Relaxed structures from a DFT study of Si(OEt)4 adsorbed on bare TiN(100)

They can include metastable forms and reference structures, such as a clean host or a free molecule. Learned potentials proposed many of the starting structures, and made any amorphous part.

A slab (C8H20N52O4SiTi52), relaxed in r2SCAN+rVV10 with the first 52 atoms held:
137
Lattice="10.77 0 0 0 10.77 0 0 0 30" pbc="T T F"
N 0 0 5
Ti 2.071 0.414 5
N 4.142 0.828 5
Ti 6.213 1.243 5
N 8.285 1.657 5
Ti 10.356 2.071 5
N 1.657 2.485 5
Ti 3.728 2.9 5
N 5.799 3.314 5
Ti 7.87 3.728 5
N 9.941 4.142 5
Ti 1.243 4.557 5
N 3.314 4.971 5
Ti 5.385 5.385 5
N 7.456 5.799 5
Ti 9.527 6.213 5
N 0.828 6.628 5
Ti 2.9 7.042 5
N 4.971 7.456 5
Ti 7.042 7.87 5
N 9.113 8.285 5
Ti 0.414 8.699 5
N 2.485 9.113 5
Ti 4.557 9.527 5
N 6.628 9.941 5
Ti 8.699 10.356 5
Ti 0 0 7.112
N 2.071 0.414 7.112
Ti 4.142 0.828 7.112
N 6.213 1.243 7.112
Ti 8.285 1.657 7.112
N 10.356 2.071 7.112
Ti 1.657 2.485 7.112
N 3.728 2.9 7.112
Ti 5.799 3.314 7.112
N 7.87 3.728 7.112
Ti 9.941 4.142 7.112
N 1.243 4.557 7.112
Ti 3.314 4.971 7.112
N 5.385 5.385 7.112
Ti 7.456 5.799 7.112
N 9.527 6.213 7.112
Ti 0.828 6.628 7.112
N 2.9 7.042 7.112
Ti 4.971 7.456 7.112
N 7.042 7.87 7.112
Ti 9.113 8.285 7.112
N 0.414 8.699 7.112
Ti 2.485 9.113 7.112
N 4.557 9.527 7.112
Ti 6.628 9.941 7.112
N 8.699 10.356 7.112
N 10.765 0 9.232
Ti 2.073 0.421 9.211
N 4.144 0.826 9.232
Ti 6.216 1.218 9.23
N 8.284 1.66 9.235
Ti 10.361 2.069 9.211
N 1.655 2.485 9.232
Ti 3.722 2.899 9.213
N 5.8 3.309 9.232
Ti 7.867 3.755 9.231
N 9.938 4.146 9.235
Ti 1.238 4.548 9.211
N 3.317 4.971 9.232
Ti 5.399 5.396 9.218
Ti 9.505 6.226 9.227
N 0.826 6.627 9.233
Ti 2.907 7.042 9.218
N 4.975 7.46 9.245
Ti 7.052 7.871 9.233
N 9.111 8.282 9.245
Ti 0.39 8.697 9.229
N 2.483 9.113 9.234
Ti 4.577 9.529 9.22
N 6.632 9.932 9.25
Ti 8.686 10.333 9.223
N 7.451 5.809 9.252
Ti 10.769 0.021 11.217
Ti 4.127 0.822 11.22
Ti 8.291 1.675 11.22
Ti 1.656 2.487 11.225
Ti 5.79 3.293 11.219
Ti 9.952 4.143 11.22
Ti 3.314 4.959 11.217
Ti 0.855 6.616 11.216
Ti 4.887 7.45 11.232
Ti 2.463 9.117 11.218
N 5.36 5.374 11.333
Ti 7.455 5.711 11.321
N 9.549 6.204 11.338
Ti 9.211 8.306 11.307
N 4.532 9.53 11.347
Ti 6.626 10.021 11.317
N 8.714 10.376 11.333
N 2.07 0.421 11.38
N 6.206 1.25 11.392
N 10.363 2.073 11.377
N 3.719 2.898 11.378
N 7.872 3.717 11.403
N 1.243 4.55 11.379
N 2.899 7.039 11.391
N 0.425 8.704 11.386
N 7.013 7.86 11.662
O 7.345 6.125 13.372
O 6.662 9.578 13.37
Si 7.266 7.902 13.467
O 8.931 8.261 13.503
H 10.403 6.841 13.737
H 5.62 4.031 13.815
H 5.237 0.167 13.893
H 7.314 1.444 13.885
H 8.071 4.377 14.12
H 0.588 9.143 14.078
C 9.889 7.603 14.337
C 6.127 10.47 14.335
C 7.369 5.163 14.423
C 7.128 0.769 14.726
C 5.997 4.579 14.684
H 5.288 5.377 14.911
C 0.09 8.617 14.894
H 8.08 0.325 15.025
O 6.714 7.723 15.048
H 9.371 7.074 15.141
H 5.788 9.9 15.199
H 7.746 5.63 15.335
H 6.036 3.888 15.529
H 0.85 8.119 15.501
H 10.34 9.348 15.517
H 6.741 1.367 15.554
H 7.621 9.245 16.141
C 7.199 8.239 16.266
H 8.02 7.605 16.633
H 5.262 8.883 16.987
C 6.091 8.245 17.299
H 5.704 7.233 17.433
H 6.464 8.604 18.26

A slab (C8H20N52O4SiTi52), relaxed in r2SCAN+rVV10 with the first 52 atoms held:
137
Lattice="10.77 0 0 0 10.77 0 0 0 30" pbc="T T F"
N 0 0 5
Ti 2.071 0.414 5
N 4.142 0.828 5
Ti 6.213 1.243 5
N 8.285 1.657 5
Ti 10.356 2.071 5
N 1.657 2.485 5
Ti 3.728 2.9 5
N 5.799 3.314 5
Ti 7.87 3.728 5
N 9.941 4.142 5
Ti 1.243 4.557 5
N 3.314 4.971 5
Ti 5.385 5.385 5
N 7.456 5.799 5
Ti 9.527 6.213 5
N 0.828 6.628 5
Ti 2.9 7.042 5
N 4.971 7.456 5
Ti 7.042 7.87 5
N 9.113 8.285 5
Ti 0.414 8.699 5
N 2.485 9.113 5
Ti 4.557 9.527 5
N 6.628 9.941 5
Ti 8.699 10.356 5
Ti 0 0 7.112
N 2.071 0.414 7.112
Ti 4.142 0.828 7.112
N 6.213 1.243 7.112
Ti 8.285 1.657 7.112
N 10.356 2.071 7.112
Ti 1.657 2.485 7.112
N 3.728 2.9 7.112
Ti 5.799 3.314 7.112
N 7.87 3.728 7.112
Ti 9.941 4.142 7.112
N 1.243 4.557 7.112
Ti 3.314 4.971 7.112
N 5.385 5.385 7.112
Ti 7.456 5.799 7.112
N 9.527 6.213 7.112
Ti 0.828 6.628 7.112
N 2.9 7.042 7.112
Ti 4.971 7.456 7.112
N 7.042 7.87 7.112
Ti 9.113 8.285 7.112
N 0.414 8.699 7.112
Ti 2.485 9.113 7.112
N 4.557 9.527 7.112
Ti 6.628 9.941 7.112
N 8.699 10.356 7.112
N 10.767 0 9.233
Ti 2.076 0.423 9.211
N 4.146 0.825 9.234
Ti 6.217 1.216 9.229
N 8.284 1.662 9.234
Ti 10.362 2.073 9.213
N 1.658 2.486 9.232
Ti 3.723 2.901 9.212
N 5.8 3.311 9.236
Ti 7.867 3.752 9.23
N 9.94 4.145 9.231
Ti 1.241 4.55 9.211
N 3.318 4.971 9.232
Ti 5.397 5.407 9.224
Ti 9.505 6.213 9.22
N 0.83 6.629 9.233
Ti 2.923 7.044 9.227
N 4.971 7.458 9.242
Ti 7.03 7.869 9.241
N 9.107 8.282 9.244
Ti 0.406 8.7 9.218
N 2.487 9.114 9.233
Ti 4.579 9.515 9.228
Ti 8.685 10.346 9.218
N 7.452 5.808 9.252
N 6.632 9.932 9.252
Ti 0 0.012 11.219
Ti 4.133 0.827 11.22
Ti 8.295 1.678 11.219
Ti 1.658 2.484 11.226
Ti 5.793 3.295 11.22
Ti 9.956 4.149 11.218
Ti 3.315 4.951 11.217
Ti 0.849 6.625 11.215
Ti 9.192 8.292 11.231
Ti 2.459 9.126 11.216
N 5.371 5.363 11.339
Ti 7.453 5.722 11.318
N 9.55 6.214 11.341
Ti 4.877 7.437 11.303
N 4.536 9.539 11.343
Ti 6.624 10.021 11.319
N 8.723 10.369 11.339
N 2.07 0.421 11.379
N 6.212 1.253 11.395
N 10.364 2.073 11.377
N 3.722 2.897 11.377
N 7.878 3.721 11.394
N 1.243 4.552 11.381
N 2.887 7.038 11.379
N 0.413 8.702 11.391
N 7.052 7.875 11.646
O 7.484 6.192 13.393
O 6.845 9.602 13.388
O 5.152 7.49 13.464
Si 6.819 7.838 13.482
H 9.203 5.147 13.72
H 3.69 8.897 13.79
H 7.861 0.529 13.876
H 5.42 1.063 13.935
H 2.668 6.612 13.928
H 7.312 3.576 14.003
C 8.312 5.455 14.285
C 4.183 8.08 14.334
C 7.147 10.612 14.352
C 5.911 0.595 14.792
C 7.594 4.237 14.826
C 3.184 7.042 14.79
H 8.66 6.116 15.079
O 7.19 7.984 15.123
H 4.7 8.529 15.185
H 7.642 10.145 15.203
H 3.677 6.236 15.336
H 5.2 10.702 15.287
H 6.692 4.517 15.372
H 2.44 7.502 15.445
H 6.19 1.385 15.494
H 8.252 3.681 15.5
H 5.831 6.654 15.947
C 6.713 7.244 16.226
H 7.472 6.53 16.566
H 5.606 8.895 17.096
C 6.388 8.184 17.37
H 7.276 8.754 17.651
H 6.05 7.621 18.243

A slab (C8H20N52O4SiTi52), relaxed in r2SCAN+rVV10 with the first 52 atoms held:
137
Lattice="10.77 0 0 0 10.77 0 0 0 30" pbc="T T F"
N 0 0 5
Ti 2.071 0.414 5
N 4.142 0.828 5
Ti 6.213 1.243 5
N 8.285 1.657 5
Ti 10.356 2.071 5
N 1.657 2.485 5
Ti 3.728 2.9 5
N 5.799 3.314 5
Ti 7.87 3.728 5
N 9.941 4.142 5
Ti 1.243 4.557 5
N 3.314 4.971 5
Ti 5.385 5.385 5
N 7.456 5.799 5
Ti 9.527 6.213 5
N 0.828 6.628 5
Ti 2.9 7.042 5
N 4.971 7.456 5
Ti 7.042 7.87 5
N 9.113 8.285 5
Ti 0.414 8.699 5
N 2.485 9.113 5
Ti 4.557 9.527 5
N 6.628 9.941 5
Ti 8.699 10.356 5
Ti 0 0 7.112
N 2.071 0.414 7.112
Ti 4.142 0.828 7.112
N 6.213 1.243 7.112
Ti 8.285 1.657 7.112
N 10.356 2.071 7.112
Ti 1.657 2.485 7.112
N 3.728 2.9 7.112
Ti 5.799 3.314 7.112
N 7.87 3.728 7.112
Ti 9.941 4.142 7.112
N 1.243 4.557 7.112
Ti 3.314 4.971 7.112
N 5.385 5.385 7.112
Ti 7.456 5.799 7.112
N 9.527 6.213 7.112
Ti 0.828 6.628 7.112
N 2.9 7.042 7.112
Ti 4.971 7.456 7.112
N 7.042 7.87 7.112
Ti 9.113 8.285 7.112
N 0.414 8.699 7.112
Ti 2.485 9.113 7.112
N 4.557 9.527 7.112
Ti 6.628 9.941 7.112
N 8.699 10.356 7.112
Ti 2.073 0.412 9.221
N 4.144 0.826 9.237
Ti 6.215 1.237 9.221
N 8.284 1.657 9.237
Ti 10.356 2.07 9.22
N 1.657 2.485 9.237
Ti 3.728 2.901 9.218
N 5.799 3.316 9.239
Ti 7.869 3.733 9.226
N 9.941 4.142 9.236
Ti 1.241 4.557 9.218
N 3.316 4.973 9.238
Ti 5.389 5.398 9.232
N 7.454 5.801 9.233
Ti 9.518 6.213 9.223
N 0.829 6.628 9.237
Ti 2.912 7.046 9.226
Ti 7.031 7.867 9.24
N 9.111 8.284 9.239
Ti 0.416 8.699 9.221
N 2.487 9.113 9.235
Ti 4.561 9.518 9.235
N 6.627 9.938 9.233
Ti 8.695 10.352 9.223
N -0.001 10.769 9.239
N 4.971 7.457 9.258
Ti 0.001 0 11.229
Ti 4.139 0.833 11.223
Ti 8.285 1.659 11.225
Ti 1.658 2.485 11.228
Ti 5.797 3.31 11.225
Ti 9.947 4.139 11.224
Ti 3.313 4.963 11.224
Ti 7.458 5.797 11.242
Ti 0.825 6.627 11.221
Ti 9.114 8.285 11.229
Ti 2.482 9.116 11.229
Ti 6.629 9.944 11.236
Ti 4.972 7.457 11.301
N 2.07 0.417 11.384
N 6.213 1.248 11.375
N 10.357 2.071 11.384
N 3.727 2.899 11.383
N 7.873 3.723 11.388
N 1.243 4.556 11.386
N 5.379 5.375 11.375
N 9.535 6.213 11.373
N 2.893 7.041 11.361
N 7.046 7.873 11.386
N 0.414 8.698 11.386
N 4.553 9.536 11.377
N 8.703 10.359 11.379
H 6.655 5.559 13.526
H 8.437 5.806 13.541
H 6.138 10.469 13.496
H 2.916 6.787 13.66
H 3.052 9.337 13.663
H 7.722 9.688 13.823
O 4.828 7.407 13.986
H 7.844 1.369 14.148
C 7.525 5.817 14.151
C 6.882 10.228 14.274
C 3.443 7.354 14.425
O 7.385 7.154 14.627
C 2.857 8.74 14.562
H 1.778 8.684 14.721
H 7.812 3.815 14.847
C 7.36 0.744 14.904
Si 5.982 7.821 15.087
H 6.523 1.304 15.325
C 7.651 4.808 15.272
O 6.245 9.413 15.253
H 3.398 6.815 15.372
H 3.305 9.284 15.397
H 8.083 0.54 15.696
H 6.746 4.784 15.882
H 8.498 5.053 15.915
O 5.424 7.311 16.524
H 7.966 7.799 17.407
C 5.842 7.828 17.789
H 5.758 8.919 17.776
H 7.34 6.32 18.148
C 7.254 7.407 18.135
H 5.133 7.441 18.525
H 7.526 7.788 19.122

The free adsorbate (C8H20O4Si), relaxed in r2SCAN+rVV10:
33
C8H20O4Si
Si 0.208 -0.12 0.115
C -1.189 1.869 -2.198
C -0.946 2.176 -0.736
O -0.974 0.995 0.066
H -2.146 1.36 -2.329
H -0.402 1.227 -2.597
H -1.206 2.793 -2.78
H -1.73 2.83 -0.345
H 0.015 2.682 -0.603
C -2.056 -2.018 -1.438
C -0.611 -2.368 -1.15
O 0.216 -1.205 -1.094
H -2.654 -2.928 -1.521
H -2.475 -1.404 -0.638
H -2.137 -1.463 -2.374
H -0.529 -2.916 -0.207
H -0.202 -2.996 -1.945
C 3.943 1.149 -0.198
C 2.881 0.082 -0.083
O 1.602 0.71 0.021
H 3.771 1.763 -1.083
H 3.93 1.798 0.678
H 4.931 0.693 -0.279
H 2.89 -0.575 -0.959
H 3.054 -0.541 0.803
C -1.773 -0.492 3.045
C -0.297 -0.365 2.743
O 0.011 -0.971 1.485
H -2.072 -1.541 3.042
H -1.999 -0.071 4.027
H -2.358 0.041 2.294
H 0.005 0.688 2.741
H 0.301 -0.881 3.499

A slab (C8H20N52O4SiTi52), relaxed in rev-vdW-DF2 with the first 52 atoms held:
137
Lattice="10.7851 0 0 0 10.7851 0 0 0 30.042" pbc="T T F"
N 0 0 5.007
Ti 2.074 0.415 5.007
N 4.148 0.829 5.007
Ti 6.222 1.245 5.007
N 8.297 1.659 5.007
Ti 10.37 2.074 5.007
N 1.659 2.489 5.007
Ti 3.733 2.904 5.007
N 5.807 3.319 5.007
Ti 7.881 3.733 5.007
N 9.955 4.148 5.007
Ti 1.245 4.563 5.007
N 3.319 4.978 5.007
Ti 5.393 5.393 5.007
N 7.466 5.807 5.007
Ti 9.54 6.222 5.007
N 0.829 6.637 5.007
Ti 2.904 7.052 5.007
N 4.978 7.466 5.007
Ti 7.052 7.881 5.007
N 9.126 8.297 5.007
Ti 0.415 8.711 5.007
N 2.489 9.126 5.007
Ti 4.563 9.54 5.007
N 6.637 9.955 5.007
Ti 8.711 10.37 5.007
Ti 0 0 7.122
N 2.074 0.415 7.122
Ti 4.148 0.829 7.122
N 6.222 1.245 7.122
Ti 8.297 1.659 7.122
N 10.37 2.074 7.122
Ti 1.659 2.489 7.122
N 3.733 2.904 7.122
Ti 5.807 3.319 7.122
N 7.881 3.733 7.122
Ti 9.955 4.148 7.122
N 1.245 4.563 7.122
Ti 3.319 4.978 7.122
N 5.393 5.393 7.122
Ti 7.466 5.807 7.122
N 9.54 6.222 7.122
Ti 0.829 6.637 7.122
N 2.904 7.052 7.122
Ti 4.978 7.466 7.122
N 7.052 7.881 7.122
Ti 9.126 8.297 7.122
N 0.415 8.711 7.122
Ti 2.489 9.126 7.122
N 4.563 9.54 7.122
Ti 6.637 9.955 7.122
N 8.711 10.37 7.122
N 10.78 0 9.246
Ti 2.076 0.42 9.221
N 4.15 0.827 9.245
Ti 6.226 1.22 9.239
N 8.296 1.662 9.249
Ti 10.375 2.073 9.22
N 1.658 2.488 9.246
Ti 3.728 2.902 9.222
N 5.808 3.313 9.245
Ti 7.877 3.76 9.24
N 9.952 4.152 9.249
Ti 1.24 4.555 9.22
N 3.322 4.978 9.245
Ti 5.407 5.403 9.228
Ti 9.518 6.234 9.238
N 0.828 6.636 9.245
Ti 2.911 7.052 9.226
Ti 7.064 7.883 9.242
Ti 0.392 8.709 9.236
N 2.487 9.126 9.247
Ti 4.585 9.542 9.232
Ti 8.698 10.348 9.235
N 7.462 5.818 9.264
N 4.983 7.47 9.258
N 9.125 8.294 9.254
N 6.641 9.946 9.263
Ti 0 0.02 11.232
Ti 4.133 0.824 11.233
Ti 8.304 1.677 11.234
Ti 1.658 2.491 11.241
Ti 5.797 3.299 11.23
Ti 9.966 4.149 11.235
Ti 3.319 4.967 11.231
Ti 0.855 6.624 11.23
Ti 4.902 7.459 11.247
Ti 2.47 9.129 11.232
N 5.367 5.381 11.348
Ti 7.465 5.727 11.334
Ti 9.217 8.317 11.318
Ti 6.638 10.031 11.334
N 2.074 0.42 11.395
N 6.215 1.252 11.404
N 10.377 2.076 11.39
N 3.726 2.902 11.393
N 7.882 3.723 11.418
N 1.245 4.557 11.393
N 9.562 6.212 11.356
N 2.905 7.049 11.404
N 0.427 8.715 11.397
N 4.541 9.542 11.363
N 8.726 10.392 11.353
N 7.033 7.874 11.681
O 7.308 6.135 13.408
O 6.643 9.591 13.424
Si 7.285 7.914 13.514
O 8.963 8.272 13.5
H 10.5 6.91 13.752
H 4.917 10.633 13.808
H 6.765 1.495 13.928
H 5.396 4.248 13.945
H 7.907 4.304 14.092
H 0.59 9.247 14.115
C 5.854 10.36 14.333
C 9.941 7.652 14.352
C 7.308 5.155 14.459
C 6.578 0.832 14.786
C 5.899 4.709 14.81
C 0.083 8.704 14.927
H 5.3 5.572 15.135
H 9.43 7.092 15.15
O 6.849 7.74 15.147
H 5.562 9.727 15.182
H 7.543 0.595 15.259
H 7.803 5.574 15.348
H 5.957 1.38 15.513
H 10.309 9.428 15.538
H 5.929 3.971 15.626
H 0.85 8.229 15.558
H 7.617 9.456 16.072
C 7.333 8.414 16.298
H 8.254 7.911 16.655
H 5.369 8.883 17.115
C 6.294 8.364 17.406
H 6.038 7.32 17.639
H 6.684 8.839 18.318

A slab (C8H20N52O4SiTi52), relaxed in vdW-DF2 with the first 52 atoms held:
137
Lattice="11.0371 0 0 0 11.0371 0 0 0 30.744" pbc="T T F"
N 0 0 5.124
Ti 2.122 0.424 5.124
N 4.245 0.849 5.124
Ti 6.367 1.274 5.124
N 8.491 1.698 5.124
Ti 10.613 2.122 5.124
N 1.698 2.547 5.124
Ti 3.821 2.972 5.124
N 5.943 3.396 5.124
Ti 8.065 3.821 5.124
N 10.188 4.245 5.124
Ti 1.274 4.67 5.124
N 3.396 5.094 5.124
Ti 5.519 5.519 5.124
N 7.641 5.943 5.124
Ti 9.763 6.367 5.124
N 0.849 6.792 5.124
Ti 2.972 7.217 5.124
N 5.094 7.641 5.124
Ti 7.217 8.065 5.124
N 9.339 8.491 5.124
Ti 0.424 8.915 5.124
N 2.547 9.339 5.124
Ti 4.67 9.763 5.124
N 6.792 10.188 5.124
Ti 8.915 10.613 5.124
Ti 0 0 7.288
N 2.122 0.424 7.288
Ti 4.245 0.849 7.288
N 6.367 1.274 7.288
Ti 8.491 1.698 7.288
N 10.613 2.122 7.288
Ti 1.698 2.547 7.288
N 3.821 2.972 7.288
Ti 5.943 3.396 7.288
N 8.065 3.821 7.288
Ti 10.188 4.245 7.288
N 1.274 4.67 7.288
Ti 3.396 5.094 7.288
N 5.519 5.519 7.288
Ti 7.641 5.943 7.288
N 9.763 6.367 7.288
Ti 0.849 6.792 7.288
N 2.972 7.217 7.288
Ti 5.094 7.641 7.288
N 7.217 8.065 7.288
Ti 9.339 8.491 7.288
N 0.424 8.915 7.288
Ti 2.547 9.339 7.288
N 4.67 9.763 7.288
Ti 6.792 10.188 7.288
N 8.915 10.613 7.288
Ti 2.125 0.431 9.432
Ti 10.617 2.121 9.433
Ti 3.815 2.97 9.435
Ti 1.27 4.66 9.431
Ti 2.98 7.217 9.44
Ti 7.228 8.066 9.395
N 11.031 0 9.471
N 4.247 0.845 9.47
Ti 6.373 1.242 9.457
N 8.489 1.701 9.473
N 1.697 2.547 9.469
N 5.944 3.389 9.47
Ti 8.059 3.855 9.457
N 10.184 4.251 9.473
N 3.401 5.095 9.471
Ti 5.542 5.533 9.453
N 7.636 5.961 9.503
Ti 9.73 6.387 9.469
N 0.849 6.791 9.472
N 5.104 7.646 9.492
N 9.33 8.486 9.501
Ti 0.396 8.912 9.456
N 2.544 9.339 9.472
Ti 4.701 9.765 9.453
N 6.798 10.171 9.501
Ti 8.895 10.577 9.462
Ti -0.001 0.037 11.498
Ti 4.218 0.837 11.501
Ti 8.503 1.727 11.498
Ti 1.698 2.553 11.508
Ti 5.927 3.36 11.498
Ti 10.208 4.25 11.501
Ti 3.402 5.077 11.498
Ti 0.889 6.767 11.496
Ti 5.001 7.644 11.524
Ti 2.517 9.346 11.498
N 2.121 0.433 11.645
N 10.622 2.126 11.646
N 3.812 2.969 11.644
N 1.278 4.663 11.647
N 5.494 5.499 11.608
Ti 7.628 5.831 11.644
N 9.796 6.361 11.611
Ti 9.476 8.511 11.621
N 4.637 9.77 11.616
Ti 6.789 10.286 11.641
N 8.935 10.632 11.601
N 6.362 1.279 11.671
N 8.07 3.81 11.675
N 2.976 7.213 11.66
N 0.435 8.919 11.667
N 7.132 8.045 12.048
O 7.609 6.236 13.721
O 6.888 9.882 13.719
Si 7.419 8.096 13.82
O 9.111 8.461 13.915
H 5.969 4.03 14.214
H 5.849 0.515 14.315
H 10.517 6.969 14.299
H 8.271 1.134 14.385
H 0.614 9.235 14.385
H 8.411 4.508 14.505
C 6.574 10.854 14.746
C 7.673 5.264 14.797
C 10.068 7.822 14.821
C 6.32 4.602 15.079
C 7.813 0.59 15.216
H 5.567 5.354 15.317
O 6.649 7.889 15.317
C 0.089 8.835 15.254
H 6.084 10.348 15.578
H 8.569 10.956 15.628
H 8.037 5.753 15.703
H 9.534 7.436 15.691
H 10.669 9.665 15.798
H 6.415 3.909 15.921
H 0.819 8.35 15.908
H 7.531 1.317 15.984
C 7.02 8.21 16.671
H 7.568 9.158 16.718
H 7.691 7.431 17.057
H 5.083 9.05 17.189
H 5.233 7.315 17.5
C 5.761 8.27 17.539
H 6.028 8.479 18.579
